Relaxed surfaces of RbNbTe2 (P63/mmc)

Miller indices refer to the conventional cell with roughly a = 3.9 Å, c = 18.1 Å. A slab's termination, or an adsorbate's site, needn't be the most stable one. Unless it was free, the lattice is the bulk crystal's, which may come from another functional.

A (0001) slab (4 Nb, 4 Rb and 8 Te atoms), relaxed in r2SCAN:
16
Lattice="3.8917 0 0 0 6.7406 0 0 0 34.0217" pbc="T T F"
Rb 0 6.714 8.128
Te 0 2.275 10.73
Te 1.946 5.593 10.763
Nb 0 0.018 12.467
Nb 1.946 3.354 12.483
Te 0 2.243 14.22
Te 1.946 5.622 14.204
Rb 1.946 3.375 17.012
Rb 0 6.736 17.009
Te 1.946 1.127 19.802
Te 0 4.489 19.817
Nb 0 0.016 21.539
Nb 1.946 3.352 21.555
Te 1.946 1.095 23.292
Te 0 4.518 23.259
Rb 1.946 3.397 25.894

A (0001) slab (2 Nb, 2 Rb and 4 Te atoms), relaxed in r2SCAN with the first 3 atoms held:
8
Lattice="3.8917 0 0 -1.9458 3.3703 0 0 0 31.2254" pbc="T T F"
Nb 0 0 12.48
Te 0 2.247 14.214
Rb 0 0 17.011
Rb 0 0 7.979
Te 0 2.247 10.743
Te 1.946 1.123 19.796
Nb 0 0 21.544
Te 1.946 1.123 23.27

A (10-12) slab (8 Nb, 8 Rb and 16 Te atoms), relaxed in r2SCAN with the first 12 atoms held:
32
Lattice="3.8917 0 0 0 19.3348 0 0 0 28.5353" pbc="T T F"
Te 0 10.33 12.61
Rb 1.946 7.317 12.688
Rb 0 16.985 12.688
Te 0 4.305 12.766
Te 0 13.581 13.819
Nb 0 1.896 14.268
Nb 1.946 11.564 14.268
Te 1.946 19.214 14.716
Rb 0 6.142 15.847
Te 1.946 9.155 15.769
Rb 1.946 15.81 15.847
Te 1.946 3.13 15.925
Rb 0 8.979 8.431
Te 1.946 2.613 8.636
Rb 1.946 18.363 9.132
Te 1.946 6.288 9.395
Te 1.946 11.614 9.495
Nb 0 4.266 9.839
Te 1.946 14.89 10.667
Nb 0 12.801 11.132
Nb 1.946 2.756 11.453
Te 0 0.759 11.636
Te 1.946 12.701 16.899
Nb 0 10.704 17.082
Nb 1.946 0.659 17.403
Te 0 17.905 17.868
Nb 1.946 9.194 18.696
Te 0 1.846 19.04
Te 0 7.172 19.141
Rb 0 14.432 19.403
Te 0 10.847 19.9
Rb 1.946 4.481 20.104

A (10-11) slab (16 Nb, 16 Rb and 32 Te atoms), relaxed in r2SCAN with the first 26 atoms held:
64
Lattice="7.7833 0 0 1.9458 18.4325 0 0 0 29.1539" pbc="T T F"
Te 3.892 11.247 12.327
Te 7.783 11.247 12.327
Te 3.892 1.928 12.879
Te 7.783 1.928 12.879
Rb 1.946 8.292 12.92
Rb 5.837 8.292 12.92
Te 3.892 14.656 12.961
Te 7.783 14.656 12.961
Te 3.892 5.337 13.513
Te 7.783 5.337 13.513
Nb 1.946 12.746 13.749
Nb 5.837 12.746 13.749
Rb 1.946 17.2 14.577
Rb 5.837 17.2 14.577
Nb 3.892 3.222 15.405
Nb 7.783 3.222 15.405
Te 1.946 10.63 15.64
Te 5.837 10.63 15.64
Te 1.946 1.311 16.193
Te 5.837 1.311 16.193
Rb 3.892 7.676 16.234
Rb 7.783 7.676 16.234
Te 1.946 14.04 16.275
Te 5.837 14.04 16.275
Te 1.946 4.721 16.827
Te 5.837 4.721 16.827
Rb 3.852 16.993 7.305
Te 6.308 2.537 8.23
Rb 7.858 8.928 8.923
Rb 3.9 8.93 8.968
Te 1.959 11.845 9.057
Te 5.849 11.823 9.07
Te 2.192 2.251 9.545
Te 1.923 15.302 9.708
Te 5.847 15.291 9.692
Nb 4.459 3.87 9.763
Te 2.12 5.769 10.001
Te 5.947 6.114 10.209
Nb 7.692 3.911 10.3
Rb 7.717 18.278 10.438
Nb 7.789 13.34 10.478
Nb 3.895 13.352 10.481
Rb 3.86 17.738 11.302
Nb 2.137 3.792 12.088
Nb 5.644 3.889 12.124
Nb 7.977 12.079 17.03
Nb 3.7 12.175 17.066
Rb 3.923 16.662 17.852
Nb 1.943 2.615 18.673
Nb 5.831 2.627 18.676
Rb 7.849 16.122 18.716
Te 7.674 9.853 18.945
Nb 5.929 12.056 18.854
Te 3.717 10.198 19.153
Te 3.914 0.666 19.446
Nb 1.378 12.098 19.391
Te 7.774 0.676 19.462
Te 3.645 13.716 19.608
Te 3.878 4.123 20.097
Te 7.772 4.144 20.084
Rb 1.938 7.037 20.186
Rb 5.763 7.04 20.231
Te 7.313 13.43 20.924
Rb 3.932 17.407 21.849
